Relaxed structures: P2/c ZnWO4(010) on I-42d CuInS2(101)

3 cells of ZnWO4(010) on 2 of CuInS2(101), with [10-1] along [11-1]; the film is strained by +2.4% and −3.1% in the plane and +0.5% along its normal. The learned potential PET-MAD placed the film on the substrate, for up to three pairs of terminations. DFT then relaxed up to 6 Å on each side of the interface, with the rest of the substrate held and the rest of the film rigid, and the same atoms of each slab alone.

The interface (20 Cu, 20 In, 96 O, 40 S, 24 W and 24 Zn atoms), relaxed in r2SCAN+rVV10:
224
Lattice="-2.7485 6.1944 0 -8.2456 -6.1944 0 0 0 60.48" pbc="T T F"
S -6.893 -0.528 6.736
S -1.396 -0.528 6.736
S -9.383 -2.906 7.937
S -3.886 -2.906 7.937
In -7.856 1.217 8.021
In -2.358 1.217 8.021
In -5.48 -1.175 8.601
In -2.731 5.019 8.601
S -9.729 0.827 9.519
S -4.232 0.827 9.519
Cu -8.348 -3.522 9.877
Cu -5.6 2.673 9.877
S -7.009 -1.733 10.521
S -4.26 4.461 10.521
Cu -8.227 0.115 11.123
Cu -2.73 0.115 11.123
S -6.885 1.922 11.632
S -1.388 1.922 11.632
In -5.497 -2.343 12.38
In -2.748 3.852 12.38
S -9.46 -0.489 12.996
S -3.963 -0.489 12.996
In -8.246 -4.83 13.612
In -5.497 1.364 13.612
S -6.871 -2.906 14.371
S -4.123 3.289 14.371
Cu -8.246 -1.123 14.844
Cu -2.748 -1.123 14.844
S -7.031 0.73 15.459
S -1.534 0.73 15.459
Cu -5.497 -3.61 16.075
Cu -2.748 2.584 16.075
S -9.62 -1.828 16.548
S -4.123 -1.828 16.548
In -8.246 -6.098 17.307
In -5.497 0.097 17.307
S -6.712 -4.244 17.922
S -3.963 1.95 17.922
In -8.246 -2.391 18.538
In -5.497 3.803 18.538
S -6.871 -0.467 19.297
S -1.374 -0.467 19.297
Cu -8.246 1.316 19.77
Cu -2.748 1.316 19.77
S -4.282 -3.025 20.386
S -1.534 3.17 20.386
Cu -5.497 -1.171 21.001
Cu -2.748 5.023 21.001
S -9.62 0.611 21.474
S -4.123 0.611 21.474
In -8.246 -3.659 22.233
In -5.497 2.536 22.233
S -6.712 -1.805 22.849
S -3.963 4.389 22.849
In -8.246 0.048 23.465
In -2.748 0.048 23.465
S -6.871 1.973 24.223
S -1.374 1.973 24.223
Cu -5.497 -2.439 24.696
Cu -2.748 3.755 24.696
S -9.78 -0.586 25.312
S -4.282 -0.586 25.312
Cu -8.268 -4.946 25.944
Cu -5.437 1.306 25.879
S -6.923 -3.129 26.362
S -4.058 3.036 26.467
In -2.681 -1.206 27.126
In -8.316 -1.265 27.193
S -6.83 0.669 27.588
S -1.19 0.666 27.856
In -5.505 -3.634 28.326
In -2.81 2.447 28.583
S -4.239 -1.612 29.014
Cu -5.364 0.301 29.16
S -9.648 -1.776 29.265
Cu -7.847 -5.854 29.386
Cu -8.188 -3.008 30.308
S -6.491 -4.411 30.403
S -4.369 1.837 30.36
Cu -5.957 3.29 30.397
O -4.11 -2.809 32.229
O -6.334 0.521 32.248
O -8.816 -0.787 32.307
O -4.369 4.7 32.314
O -8.245 -3.404 32.373
O -2.247 1.192 32.355
Zn -6.115 -3.266 32.644
Zn -4.301 0.966 32.609
Zn -2.457 5.055 32.782
W -2.896 -2.132 33.392
W -7.53 -0.136 33.362
W -1.126 1.95 33.469
O -6.502 -1.704 33.794
O -3.931 -0.582 33.793
O -4.704 2.456 33.848
O -8.306 -5.781 33.872
O -8.506 1.447 33.856
O -2.173 3.506 33.897
O -4.202 -2.688 35.008
O -6.268 0.393 35.023
O -8.073 -3.719 35.109
O -8.797 -0.648 35.071
O -2.386 1.428 35.105
O -4.432 4.553 35.066
W -5.24 -1.149 35.447
W -7.046 -5.278 35.501
W -3.419 2.982 35.499
Zn -8.443 -2.173 36.33
Zn -2.029 -0.118 36.344
Zn -6.613 1.951 36.277
O -8.219 -6.028 36.622
O -6.388 -1.899 36.588
O -4.078 -0.396 36.576
O -8.621 1.675 36.619
O -4.6 2.223 36.609
O -2.263 3.733 36.631
O -8.195 -3.503 38.016
O -4.11 -2.92 38.013
O -8.691 -0.855 38.013
O -6.363 0.627 38.016
O -2.278 1.21 38.013
O -4.531 4.756 38.016
Zn -6.152 -3.213 38.3
Zn -4.32 0.917 38.3
Zn -2.487 5.047 38.3
W -2.948 -2.179 39.155
W -7.529 -0.114 39.155
W -1.116 1.951 39.155
O -8.338 -5.808 39.567
O -6.506 -1.679 39.567
O -3.969 -0.615 39.567
O -8.55 1.45 39.567
O -4.674 2.451 39.567
O -2.136 3.515 39.567
O -8.093 -3.712 40.779
O -4.216 -2.71 40.778
O -8.797 -0.645 40.778
O -6.261 0.418 40.779
O -2.384 1.419 40.778
O -4.428 4.547 40.779
W -7.072 -5.277 41.19
W -5.239 -1.147 41.19
W -3.407 2.982 41.19
Zn -8.443 -2.18 42.045
Zn -2.03 -0.116 42.045
Zn -6.611 1.949 42.045
O -8.234 -6.018 42.331
O -6.402 -1.888 42.331
O -4.074 -0.404 42.329
O -8.655 1.661 42.329
O -4.569 2.241 42.331
O -2.242 3.726 42.329
O -8.195 -3.503 43.735
O -4.11 -2.92 43.731
O -8.691 -0.855 43.731
O -6.363 0.627 43.735
O -2.278 1.21 43.731
O -4.531 4.756 43.735
Zn -6.152 -3.213 44.019
Zn -4.32 0.917 44.019
Zn -2.487 5.047 44.019
W -2.948 -2.179 44.873
W -7.529 -0.114 44.873
W -1.116 1.951 44.873
O -8.338 -5.808 45.285
O -6.506 -1.679 45.285
O -3.969 -0.615 45.286
O -8.55 1.45 45.286
O -4.674 2.451 45.285
O -2.136 3.515 45.286
O -8.093 -3.712 46.497
O -4.216 -2.71 46.497
O -8.797 -0.645 46.497
O -6.261 0.418 46.497
O -2.384 1.419 46.497
O -4.428 4.547 46.497
W -7.072 -5.277 46.909
W -5.239 -1.147 46.909
W -3.407 2.982 46.909
Zn -8.443 -2.18 47.764
Zn -2.03 -0.116 47.764
Zn -6.611 1.949 47.764
O -8.234 -6.018 48.05
O -6.402 -1.888 48.05
O -4.074 -0.404 48.047
O -8.655 1.661 48.047
O -4.569 2.241 48.05
O -2.242 3.726 48.047
O -8.195 -3.49 49.44
O -4.111 -2.938 49.438
O -8.692 -0.873 49.438
O -6.363 0.64 49.44
O -2.279 1.192 49.438
O -4.53 4.769 49.44
Zn -6.152 -3.212 49.751
Zn -4.32 0.917 49.751
Zn -2.487 5.047 49.751
W -2.948 -2.178 50.559
W -7.529 -0.113 50.559
W -1.116 1.952 50.559
O -8.349 -5.798 51.002
O -6.517 -1.669 51.002
O -3.96 -0.63 50.997
O -8.541 1.434 50.997
O -4.684 2.461 51.002
O -2.128 3.499 50.997
O -8.058 -3.721 52.194
O -4.26 -2.707 52.194
O -8.841 -0.642 52.194
O -6.226 0.408 52.194
O -2.427 1.423 52.194
O -4.393 4.538 52.194
W -7.08 -5.284 52.695
W -5.247 -1.155 52.695
W -3.415 2.975 52.695
Zn -8.453 -2.183 53.269
Zn -2.04 -0.119 53.269
Zn -6.621 1.946 53.269
O -8.359 -5.918 53.761
O -6.527 -1.789 53.761
O -3.965 -0.51 53.753
O -8.546 1.554 53.753
O -4.694 2.341 53.761
O -2.133 3.619 53.753

The strained slab of P2/c ZnWO4(010) alone (96 O, 24 W and 24 Zn atoms), relaxed in r2SCAN+rVV10:
144
Lattice="-2.7485 6.1944 0 -8.2456 -6.1944 0 0 0 34.56" pbc="T T F"
O -8.104 -3.604 6.546
O -4.236 -2.824 6.546
O -8.817 -0.759 6.546
O -6.271 0.526 6.546
O -2.403 1.306 6.546
O -4.439 4.655 6.546
Zn -6.17 -3.214 7.037
Zn -4.338 0.916 7.037
Zn -2.505 5.045 7.037
W -2.963 -2.181 7.613
W -7.544 -0.117 7.613
W -1.131 1.948 7.613
O -8.396 -5.805 8.114
O -6.563 -1.675 8.114
O -3.944 -0.622 8.114
O -8.525 1.443 8.114
O -4.731 2.454 8.114
O -2.111 3.508 8.114
O -8.097 -3.725 9.304
O -4.241 -2.701 9.303
O -8.822 -0.636 9.303
O -6.264 0.405 9.304
O -2.409 1.429 9.303
O -4.432 4.534 9.304
W -7.085 -5.277 9.744
W -5.253 -1.148 9.744
W -3.42 2.982 9.744
Zn -8.459 -2.18 10.557
Zn -2.046 -0.115 10.557
Zn -6.626 1.949 10.557
O -8.252 -6.029 10.865
O -6.42 -1.9 10.865
O -4.085 -0.397 10.865
O -8.666 1.668 10.865
O -4.587 2.23 10.865
O -2.253 3.733 10.865
O -8.211 -3.503 12.264
O -4.126 -2.921 12.261
O -8.707 -0.856 12.261
O -6.378 0.626 12.264
O -2.293 1.209 12.261
O -4.546 4.756 12.264
Zn -6.167 -3.213 12.548
Zn -4.335 0.916 12.548
Zn -2.503 5.046 12.548
W -2.963 -2.179 13.403
W -7.544 -0.115 13.403
W -1.131 1.95 13.403
O -8.354 -5.809 13.815
O -6.521 -1.68 13.815
O -3.984 -0.615 13.815
O -8.565 1.449 13.815
O -4.689 2.45 13.815
O -2.152 3.514 13.815
O -8.108 -3.713 15.027
O -4.231 -2.711 15.026
O -8.812 -0.646 15.026
O -6.276 0.417 15.027
O -2.399 1.419 15.026
O -4.444 4.546 15.027
W -7.087 -5.278 15.438
W -5.255 -1.148 15.438
W -3.422 2.981 15.438
Zn -8.459 -2.181 16.293
Zn -2.045 -0.116 16.293
Zn -6.626 1.948 16.293
O -8.249 -6.019 16.579
O -6.417 -1.889 16.579
O -4.09 -0.404 16.577
O -8.671 1.66 16.577
O -4.585 2.24 16.579
O -2.257 3.725 16.577
O -8.211 -3.503 17.983
O -4.126 -2.921 17.979
O -8.707 -0.856 17.979
O -6.378 0.626 17.983
O -2.293 1.209 17.979
O -4.546 4.756 17.983
Zn -6.167 -3.213 18.267
Zn -4.335 0.916 18.267
Zn -2.503 5.046 18.267
W -2.963 -2.179 19.121
W -7.544 -0.115 19.121
W -1.131 1.95 19.121
O -8.354 -5.809 19.534
O -6.521 -1.68 19.534
O -3.984 -0.615 19.534
O -8.565 1.449 19.534
O -4.689 2.45 19.534
O -2.152 3.514 19.534
O -8.108 -3.713 20.745
O -4.231 -2.711 20.745
O -8.812 -0.646 20.745
O -6.276 0.417 20.745
O -2.399 1.419 20.745
O -4.444 4.546 20.745
W -7.087 -5.278 21.157
W -5.255 -1.148 21.157
W -3.422 2.981 21.157
Zn -8.459 -2.181 22.012
Zn -2.045 -0.116 22.012
Zn -6.626 1.948 22.012
O -8.249 -6.019 22.298
O -6.417 -1.889 22.298
O -4.09 -0.404 22.295
O -8.671 1.66 22.295
O -4.585 2.24 22.298
O -2.257 3.725 22.295
O -8.21 -3.491 23.688
O -4.126 -2.938 23.686
O -8.707 -0.874 23.686
O -6.378 0.639 23.688
O -2.294 1.191 23.686
O -4.546 4.768 23.688
Zn -6.167 -3.213 23.999
Zn -4.335 0.917 23.999
Zn -2.503 5.046 23.999
W -2.964 -2.179 24.807
W -7.545 -0.114 24.807
W -1.131 1.951 24.807
O -3.976 -0.631 25.245
O -8.557 1.434 25.245
O -2.143 3.498 25.245
O -8.365 -5.799 25.25
O -6.532 -1.67 25.25
O -4.7 2.46 25.25
O -8.073 -3.722 26.442
O -4.275 -2.708 26.442
O -8.856 -0.643 26.442
O -6.241 0.407 26.442
O -2.443 1.422 26.442
O -4.409 4.537 26.442
W -7.095 -5.285 26.943
W -5.263 -1.155 26.943
W -3.43 2.974 26.943
Zn -8.469 -2.184 27.517
Zn -2.056 -0.119 27.517
Zn -6.636 1.945 27.517
O -6.542 -1.789 28.009
O -3.981 -0.511 28.001
O -0.129 0.275 28.009
O -8.562 1.554 28.001
O -4.71 2.34 28.009
O -2.148 3.618 28.001

The interface (20 Cu, 20 In, 96 O, 40 S, 24 W and 24 Zn atoms), relaxed in r2SCAN+rVV10:
224
Lattice="-2.7485 6.1944 0 -8.2456 -6.1944 0 0 0 60.48" pbc="T T F"
S -6.781 -4.136 6.777
S -4.032 2.058 6.777
Cu -8.252 -5.532 7.413
Cu -5.503 0.663 7.413
Cu -7.936 -2.775 8.065
Cu -5.187 3.42 8.065
S -7.004 -0.626 8.244
S -1.507 -0.626 8.244
In -8.35 1.441 8.825
In -2.853 1.441 8.825
S -9.519 -2.957 9.608
S -4.022 -2.957 9.608
In -5.496 -1.04 10.193
In -2.747 5.154 10.193
S -9.6 0.859 10.932
S -4.103 0.859 10.932
Cu -8.233 -3.565 11.415
Cu -5.484 2.629 11.415
S -7.031 -1.709 12.026
S -4.282 4.486 12.026
Cu -8.246 0.145 12.642
Cu -2.748 0.145 12.642
S -6.871 1.927 13.115
S -1.374 1.927 13.115
In -5.497 -2.343 13.874
In -2.748 3.852 13.874
S -9.46 -0.489 14.489
S -3.963 -0.489 14.489
In -8.246 -4.83 15.105
In -5.497 1.364 15.105
S -6.871 -2.906 15.864
S -4.123 3.289 15.864
Cu -8.246 -1.123 16.337
Cu -2.748 -1.123 16.337
S -7.031 0.73 16.953
S -1.534 0.73 16.953
Cu -5.497 -3.61 17.569
Cu -2.748 2.584 17.569
S -9.62 -1.828 18.041
S -4.123 -1.828 18.041
In -8.246 -6.098 18.8
In -5.497 0.097 18.8
S -6.712 -4.244 19.416
S -3.963 1.95 19.416
In -8.246 -2.391 20.032
In -5.497 3.803 20.032
S -6.871 -0.467 20.79
S -1.374 -0.467 20.79
Cu -8.246 1.316 21.263
Cu -2.748 1.316 21.263
S -4.282 -3.025 21.879
S -1.534 3.17 21.879
Cu -5.497 -1.171 22.495
Cu -2.748 5.023 22.495
S -9.62 0.611 22.968
S -4.123 0.611 22.968
In -8.246 -3.659 23.726
In -5.497 2.536 23.726
S -6.712 -1.805 24.342
S -3.963 4.389 24.342
In -8.246 0.048 24.958
In -2.748 0.048 24.958
S -6.832 1.95 25.719
S -1.391 1.973 25.712
Cu -5.431 -2.442 26.144
Cu -2.759 3.763 26.211
S -9.796 -0.557 26.801
S -4.255 -0.594 26.841
Cu -8.343 -4.953 27.501
Cu -5.554 1.224 27.492
S -6.921 -3.133 27.728
S -4.114 3.008 27.918
In -8.04 -1.022 28.501
In -2.775 -1.282 28.751
S -1.145 0.459 29.386
S -6.791 0.857 29.379
In -2.29 2.596 29.468
In -5.75 -3.588 29.856
S -8.865 -2.193 30.482
S -4.391 -1.683 30.515
O -6.269 -3.568 31.974
O -4.246 0.832 32.245
O -4.702 3.537 32.22
O -6.738 -0.54 32.259
O -8.726 -4.703 32.361
O -2.478 5.105 32.381
Zn -3.923 -2.833 32.583
Zn -8.702 -0.948 32.613
Zn -2.39 1.158 32.789
W -7.392 -4.053 33.317
W -5.513 0.162 33.319
W -3.643 4.307 33.413
O -6.519 1.751 33.715
O -8.29 -2.449 33.811
O -4.525 -1.42 33.809
O -1.987 -0.381 33.848
O -9.098 0.613 33.778
O -2.616 2.741 33.853
O -6.085 -3.46 34.919
O -8.612 -4.529 35.043
O -6.766 -0.338 34.984
O -4.239 0.676 35.016
O -4.964 3.746 35.041
O -2.387 4.796 35.086
W -7.805 1.196 35.396
W -9.614 -2.965 35.468
W -3.246 -0.894 35.46
Zn -6.433 -1.923 36.222
Zn -8.261 -6.051 36.305
Zn -4.597 2.205 36.279
O -8.954 0.455 36.54
O -6.649 1.953 36.527
O -8.434 -2.188 36.571
O -4.43 -1.646 36.572
O -2.079 -0.146 36.586
O -2.534 2.49 36.596
O -8.509 -4.723 37.968
O -6.181 -3.24 37.972
O -6.677 -0.593 37.968
O -4.348 0.889 37.972
O -4.844 3.537 37.968
O -2.516 5.019 37.972
Zn -4.137 -2.95 38.256
Zn -8.718 -0.886 38.256
Zn -2.305 1.179 38.256
W -7.347 -3.981 39.11
W -5.514 0.148 39.11
W -3.682 4.278 39.11
O -8.367 -2.417 39.523
O -4.491 -1.417 39.523
O -1.954 -0.352 39.523
O -9.072 0.648 39.523
O -6.535 1.712 39.523
O -2.659 2.713 39.523
O -8.615 -4.513 40.734
O -6.078 -3.45 40.734
O -6.782 -0.383 40.734
O -4.246 0.68 40.734
O -4.95 3.746 40.734
O -2.413 4.809 40.734
W -9.638 -2.95 41.146
W -3.225 -0.885 41.146
W -7.806 1.18 41.146
Zn -8.261 -6.048 42.001
Zn -6.428 -1.918 42.001
Zn -4.596 2.211 42.001
O -8.473 -2.206 42.284
O -4.387 -1.626 42.287
O -2.059 -0.141 42.284
O -8.968 0.439 42.287
O -6.64 1.923 42.284
O -2.555 2.503 42.287
O -8.509 -4.723 43.687
O -6.181 -3.24 43.69
O -6.677 -0.593 43.687
O -4.348 0.889 43.69
O -4.844 3.537 43.687
O -2.516 5.019 43.69
Zn -4.137 -2.95 43.974
Zn -8.718 -0.886 43.974
Zn -2.305 1.179 43.974
W -7.347 -3.981 44.829
W -5.514 0.148 44.829
W -3.682 4.278 44.829
O -8.367 -2.417 45.241
O -4.491 -1.417 45.241
O -1.954 -0.352 45.241
O -9.072 0.648 45.241
O -6.535 1.712 45.241
O -2.659 2.713 45.241
O -8.615 -4.513 46.452
O -6.078 -3.45 46.453
O -6.782 -0.383 46.452
O -4.246 0.68 46.453
O -4.95 3.746 46.452
O -2.413 4.809 46.453
W -9.638 -2.95 46.864
W -3.225 -0.885 46.864
W -7.806 1.18 46.864
Zn -8.261 -6.048 47.719
Zn -6.428 -1.918 47.719
Zn -4.596 2.211 47.719
O -8.473 -2.206 48.003
O -4.387 -1.626 48.006
O -2.059 -0.141 48.003
O -8.968 0.439 48.006
O -6.64 1.923 48.003
O -2.555 2.503 48.006
O -8.509 -4.74 49.394
O -6.18 -3.228 49.396
O -6.677 -0.611 49.394
O -4.348 0.902 49.396
O -4.845 3.519 49.394
O -2.516 5.031 49.396
Zn -4.137 -2.95 49.707
Zn -8.718 -0.885 49.707
Zn -2.305 1.18 49.707
W -7.347 -3.981 50.514
W -5.514 0.149 50.514
W -3.682 4.279 50.514
O -8.359 -2.433 50.952
O -4.502 -1.407 50.958
O -1.946 -0.368 50.952
O -9.083 0.658 50.958
O -6.527 1.697 50.952
O -2.67 2.723 50.958
O -8.658 -4.51 52.149
O -6.043 -3.459 52.149
O -6.826 -0.38 52.149
O -4.211 0.67 52.149
O -4.994 3.749 52.149
O -2.378 4.8 52.149
W -9.646 -2.957 52.651
W -3.233 -0.892 52.651
W -7.814 1.172 52.651
Zn -8.271 -6.051 53.224
Zn -6.439 -1.921 53.224
Zn -4.606 2.208 53.224
O -8.364 -2.313 53.709
O -4.512 -1.526 53.716
O -1.951 -0.248 53.709
O -9.093 0.538 53.716
O -6.532 1.817 53.709
O -2.68 2.603 53.716
